Relaxed surfaces of AsS3 (P4132)

Miller indices refer to the conventional cell with roughly a = 10.7 Å. A slab's termination, or an adsorbate's site, needn't be the most stable one. Unless it was free, the lattice is the bulk crystal's, which may come from another functional.

A (110) slab (16 As and 48 S atoms), relaxed in r2SCAN+rVV10:
64
Lattice="10.6747 0 0 0 15.0963 0 0 0 28.6684" pbc="T T F"
S 2.308 12.959 7.162
S 0.361 13.46 7.162
S 2.339 5.442 7.392
S 0.329 5.881 7.392
S 2.312 2.025 7.648
S 0.356 9.298 7.648
As 10.628 0.072 8.691
As 2.716 11.251 8.691
As 2.347 3.845 9.004
As 0.322 7.477 9.004
S 2.078 0.639 9.157
S 4.604 3.792 9.214
S 8.74 7.53 9.214
S 0.591 10.684 9.157
S 3.03 12.58 10.503
S 10.314 13.839 10.503
S 4.821 5.059 10.82
S 8.522 6.263 10.82
S 9.927 0.21 11.896
S 3.417 11.112 11.896
As 7.671 0.013 12.017
As 5.672 11.309 12.017
S 7.255 3.246 12.255
S 6.089 8.076 12.255
As 5 3.449 12.412
As 8.343 7.873 12.412
S 5.662 13.012 13.521
S 7.681 13.407 13.521
S 7.479 1.669 13.559
S 5.864 9.653 13.559
S 5.018 4.892 14.163
S 8.325 6.431 14.163
S 2.988 4.892 14.505
S 10.356 6.431 14.505
S 0.527 1.669 15.11
S 2.142 9.653 15.11
S 2.344 13.012 15.148
S 0.325 13.407 15.148
As 3.006 3.449 16.257
As 10.337 7.873 16.257
S 0.751 3.246 16.414
S 1.917 8.076 16.414
As 0.335 0.013 16.651
As 2.334 11.309 16.651
S 8.754 0.21 16.772
S 4.589 11.112 16.772
S 3.185 5.059 17.848
S 10.159 6.263 17.848
S 4.976 12.58 18.165
S 8.367 13.839 18.165
S 5.928 0.639 19.512
S 3.402 3.792 19.454
S 9.941 7.53 19.454
S 7.415 10.684 19.512
As 5.659 3.845 19.664
As 7.684 7.477 19.664
As 8.053 0.072 19.977
As 5.29 11.251 19.977
S 5.694 2.025 21.021
S 7.65 9.298 21.021
S 5.667 5.442 21.277
S 7.677 5.881 21.277
S 5.698 12.959 21.506
S 7.645 13.46 21.506
